Relaxed point defects in TeSe3O9 (Cc)

Each is one defect in a periodic cell, named by the atoms that it adds and removes. Nearby atoms may have rearranged, and its site needn't be the most stable one. Unless it was free, the lattice is the bulk crystal's, which may come from another functional.

As in place of one Se atom (AsO72Se23Te8, charge -1), loosely relaxed in r2SCAN:
104
Lattice="-6.0714 -8.3261 -6.7645 6.0714 -8.3261 6.7645 -12.9033 0 0.9103" pbc="T T T"
O -6.508 -7.527 -5.69
O -13.257 -9.024 -5.36
O -10.512 -8.389 -4.56
Se -7.433 -10.493 -4.518
O -8.888 -6.213 -4.313
Se -13.816 -6.272 -4.092
O -15.255 -7.017 -4.044
O -15.332 -10.347 -3.838
O -7.808 -8.941 -3.712
O -6.155 -5.847 -3.603
Te -9.423 -7.859 -3.224
O -12.63 -10.047 -3.071
Te -15.873 -11.999 -2.773
O -4.314 -10.874 -2.809
O -3.433 -13.332 -2.369
O -3.644 -7.697 -2.408
O -10.836 -6.763 -2.385
O -3.422 -5.019 -2.365
As -6.305 -7.191 -2.333
O -8.158 -7.074 -2.023
O -10.232 -11.86 -1.916
O -9.967 -9.226 -1.93
Se -2.569 -6.606 -1.905
O -10.162 -3.495 -1.949
Se -12.78 -11.3 -1.85
O -14.55 -11.17 -1.536
Se -9.113 -10.757 -1.505
Se -9.021 -2.452 -1.463
O -7.398 -12.386 -1.205
O -7.551 -4.06 -1.153
Se -4.357 -2.048 -1.158
Se -4.28 -10.389 -1.089
O -5.709 -9.633 -0.956
O -5.85 -6.181 -0.956
O -5.819 -14.621 -0.939
Se -10.877 -14.518 -0.675
O -12.342 -13.82 -0.714
O -13.872 -8.241 -0.73
Se -10.769 -6.221 -0.7
O -12.203 -5.462 -0.584
O -12.278 -10.441 -0.466
O -12.287 -2.098 -0.469
O -4.741 -3.616 -0.355
O -4.667 -11.982 -0.335
O -3.11 -14.943 -0.146
O -3.156 -6.645 -0.113
Te -6.342 -12.955 0.136
O -11.138 -7.796 0.132
Te -6.38 -4.666 0.094
O -9.562 -10.77 0.331
O -9.578 -2.465 0.34
O -1.269 -9.906 0.53
O -1.296 -1.638 0.541
Te -12.795 -8.788 0.607
Te -12.863 -0.467 0.627
O -0.838 -13.168 0.907
O -7.729 -14.062 0.973
O -0.379 -7.475 1.033
O -7.739 -5.76 1.006
O -0.715 -4.821 0.962
Se -3.256 -13.67 1.068
Se -3.304 -5.362 1.086
O -5.057 -13.799 1.367
O -7.18 -8.981 1.439
Se 0.434 -5.864 1.423
O -5.057 -5.433 1.407
Se 0.331 -14.187 1.452
O -6.83 -11.631 1.47
Se -9.717 -9.507 1.541
O -6.855 -3.333 1.456
Se -9.751 -1.183 1.529
O -11.494 -9.628 1.847
O -11.516 -1.309 1.834
Se -6.026 -10.034 1.874
Se -6.048 -1.758 1.871
O -2.833 -11.144 2.21
Se -1.363 -10.453 2.221
O -4.445 -8.368 2.212
O -2.813 -2.902 2.259
O -2.793 -6.212 2.472
O -10.844 -12.566 2.625
Se -7.751 -6.24 2.711
O -10.898 -4.196 2.66
O -9.188 -6.995 2.786
O -9.231 -10.369 2.92
O -1.701 -8.876 3.034
O -0.072 -5.85 3.24
O -8.113 -13.024 3.494
Te -3.347 -7.86 3.547
O -8.142 -4.647 3.485
O -6.528 -10.028 3.706
O 1.76 -10.901 3.906
Te -9.782 -12.04 3.977
O 2.326 -7.661 4.348
Se -0.235 -7.134 4.434
O -4.689 -6.708 4.391
O -2 -7.027 4.758
Se 3.469 -6.609 4.813
Se -6.692 -11.289 4.912
O -3.814 -9.154 4.884
O -8.463 -11.196 5.213
O 0.271 -9.627 5.632
O -7.894 -8.279 6.058
O -5.154 -7.78 6.884

As in place of one Se atom (AsO72Se23Te8, charge +1), loosely relaxed in r2SCAN:
104
Lattice="-6.0714 -8.3261 -6.7645 6.0714 -8.3261 6.7645 -12.9033 0 0.9103" pbc="T T T"
O -5.672 -7.127 -5.503
O -13.044 -9.079 -5.411
Se -11.97 -10.113 -4.775
Se -7.298 -10.144 -4.626
O -10.601 -8.266 -4.532
O -8.892 -6.099 -4.351
Se -13.696 -6.389 -4.004
O -15.216 -10.439 -3.884
O -7.74 -8.588 -3.821
O -15.05 -7.266 -3.834
O -6.187 -5.549 -3.379
Te -9.429 -7.752 -3.261
O -4.314 -10.949 -2.965
O -12.614 -10.027 -3.027
Te -15.815 -12.072 -2.814
O -3.468 -13.352 -2.346
O -3.721 -7.87 -2.339
Se -6.366 -6.998 -2.33
O -10.747 -6.675 -2.285
O -3.495 -5.176 -2.313
O -10.14 -11.747 -2.164
O -9.805 -9.128 -1.973
O -8.101 -6.891 -2.015
Se -2.574 -6.816 -1.907
O -10.285 -3.527 -1.943
Se -12.774 -11.328 -1.842
Se -9.008 -10.751 -1.582
O -14.541 -11.217 -1.545
O -6.053 -9.703 -1.535
Se -4.594 -2.102 -1.366
Se -4.582 -10.35 -1.313
O -7.728 -12.548 -1.098
O -7.586 -4.147 -1.061
O -5.911 -14.599 -0.967
O -5.858 -6.274 -0.889
Se -10.495 -14.377 -0.669
O -13.817 -8.222 -0.745
O -4.933 -11.914 -0.454
O -12.296 -10.477 -0.457
Se -10.656 -6.321 -0.539
O -11.886 -13.591 -0.403
O -4.836 -3.582 -0.385
O -12.387 -1.971 -0.435
O -12.072 -5.546 -0.342
O -3.092 -14.96 -0.149
O -3.107 -6.737 -0.112
Te -6.479 -13 0.131
O -9.664 -10.815 0.216
O -11.086 -7.956 0.168
Te -6.423 -4.644 0.216
O -9.541 -2.441 0.28
O -1.356 -9.901 0.472
O -1.107 -1.042 0.543
Te -12.81 -8.849 0.623
O -0.8 -4.874 0.908
Se -3.337 -13.637 0.984
O -0.716 -12.794 0.968
Se -3.275 -5.397 1.024
O -7.734 -14.221 1.067
O -0.342 -7.54 1.057
O -7.71 -5.822 1.102
O -5.081 -13.788 1.313
O -7.153 -9.122 1.371
Se 0.379 -5.874 1.39
O -5.034 -5.465 1.361
O -6.912 -11.735 1.508
Se -9.797 -9.71 1.545
Se -9.534 -1.195 1.513
O -6.79 -3.366 1.604
As 0.358 -13.792 1.69
O -11.331 -1.196 1.811
O -11.554 -9.785 1.862
Se -6.058 -10.148 1.974
O -2.647 -2.583 2.025
O -2.968 -11.119 2.136
Se -1.49 -10.448 2.167
O -4.651 -8.323 2.236
O -2.82 -6.234 2.424
O -10.744 -4.337 2.581
O -10.916 -13.132 2.663
O -9.355 -10.827 2.781
Se -7.674 -6.365 2.797
O -1.837 -8.845 2.938
O -9.099 -7.143 2.879
O -0.154 -5.833 3.22
Te -3.449 -7.855 3.5
O -8.176 -13.149 3.556
O -8.08 -4.788 3.606
O 1.608 -11.159 3.727
O -6.738 -10.093 3.729
Te -9.826 -12.251 4.049
O 2.174 -7.697 4.363
Se -0.331 -7.124 4.389
O -4.675 -6.642 4.421
O -2.085 -7.058 4.727
O -3.917 -9.223 4.784
Se 3.346 -6.643 4.756
Se -6.788 -11.262 5.041
Se -3.053 -10.792 5.21
O 0.003 -9.795 5.236
O -8.605 -11.259 5.264
O -7.424 -7.696 6.142
O -4.695 -7.682 6.898
Te -6.417 -8.475 7.395

As in place of one Se atom (AsO72Se23Te8, atomic moments summing to 0.9 μB), loosely relaxed in r2SCAN:
104
Lattice="-6.0714 -8.3261 -6.7645 6.0714 -8.3261 6.7645 -12.9033 0 0.9103" pbc="T T T"
O -5.866 -7.262 -5.533
O -13.099 -9.084 -5.425
Se -11.978 -10.091 -4.819
Se -7.423 -10.218 -4.598
O -10.69 -8.266 -4.495
O -8.942 -6.128 -4.333
Se -13.612 -6.503 -3.96
O -15.211 -10.423 -3.856
O -7.845 -8.627 -3.849
O -15.044 -7.275 -3.755
O -6.248 -5.624 -3.417
Te -9.503 -7.766 -3.223
O -12.568 -10.024 -3.059
O -13.98 -5.003 -3.1
O -4.293 -10.955 -2.939
Te -15.771 -12.066 -2.768
O -3.883 -7.833 -2.385
O -3.477 -5.194 -2.375
O -3.41 -13.316 -2.273
Se -6.427 -7.034 -2.343
O -10.8 -6.625 -2.305
O -10.164 -11.766 -2.082
O -8.163 -6.914 -2.005
Se -2.694 -6.797 -2.009
O -10.157 -3.531 -1.951
O -9.86 -9.122 -1.927
Se -12.711 -11.308 -1.841
O -6.123 -9.754 -1.592
O -14.488 -11.191 -1.537
Se -9.014 -10.766 -1.525
Se -4.527 -2.181 -1.379
Se -4.647 -10.361 -1.301
O -7.778 -12.555 -1.039
O -7.614 -4.169 -1.046
O -5.92 -14.573 -0.943
O -5.909 -6.296 -0.907
O -13.726 -8.176 -0.816
Se -10.597 -14.418 -0.648
Se -10.694 -6.148 -0.583
O -12.024 -13.672 -0.475
O -12.232 -10.443 -0.472
O -4.986 -11.913 -0.435
O -12.12 -5.385 -0.399
O -4.825 -3.683 -0.413
O -12.318 -2.022 -0.441
O -3.118 -14.971 -0.121
O -3.155 -6.733 -0.143
Te -6.525 -13.002 0.198
O -9.579 -10.769 0.249
O -11.074 -7.744 0.172
Te -6.429 -4.67 0.219
O -9.518 -2.451 0.312
O -1.289 -9.841 0.439
O -1.144 -1.223 0.537
Te -12.757 -8.757 0.578
O -0.904 -12.961 0.926
Se -3.352 -13.638 1.01
O -0.381 -7.457 1.013
Se -3.305 -5.436 1.014
O -0.808 -4.8 0.973
O -7.745 -14.235 1.117
O -7.726 -5.828 1.122
O -5.111 -13.78 1.348
O -7.079 -9.076 1.355
Se 0.361 -5.838 1.401
O -5.063 -5.518 1.369
O -6.949 -11.707 1.545
Se -9.693 -9.506 1.488
Se -9.561 -1.193 1.543
As 0.253 -13.904 1.619
O -6.786 -3.374 1.586
O -11.48 -9.609 1.806
O -11.353 -1.25 1.832
O -2.962 -11.064 2.034
Se -6.016 -10.13 1.979
O -2.791 -2.615 2.013
Se -1.473 -10.425 2.11
O -4.625 -8.359 2.264
O -2.824 -6.274 2.415
O -11.072 -13.265 2.524
O -10.683 -4.369 2.634
O -9.303 -10.436 2.818
Se -7.649 -6.363 2.821
O -1.795 -8.849 2.945
O -9.067 -7.153 2.933
O -0.137 -5.834 3.244
Te -3.42 -7.874 3.525
O -8.039 -4.796 3.641
O 1.659 -11.192 3.738
O -6.653 -10.044 3.723
Te -9.757 -12.273 3.92
O 2.182 -7.655 4.373
Se -0.311 -7.116 4.424
O -4.674 -6.674 4.428
O -2.071 -7.051 4.739
O -3.855 -9.224 4.821
Se 3.37 -6.634 4.804
Se -6.733 -11.281 4.997
O -8.501 -11.293 5.222
Se -2.955 -10.792 5.268
O 0.08 -9.825 5.282
O -7.512 -7.859 6.129
O -4.79 -7.716 6.915
Te -6.485 -8.588 7.399
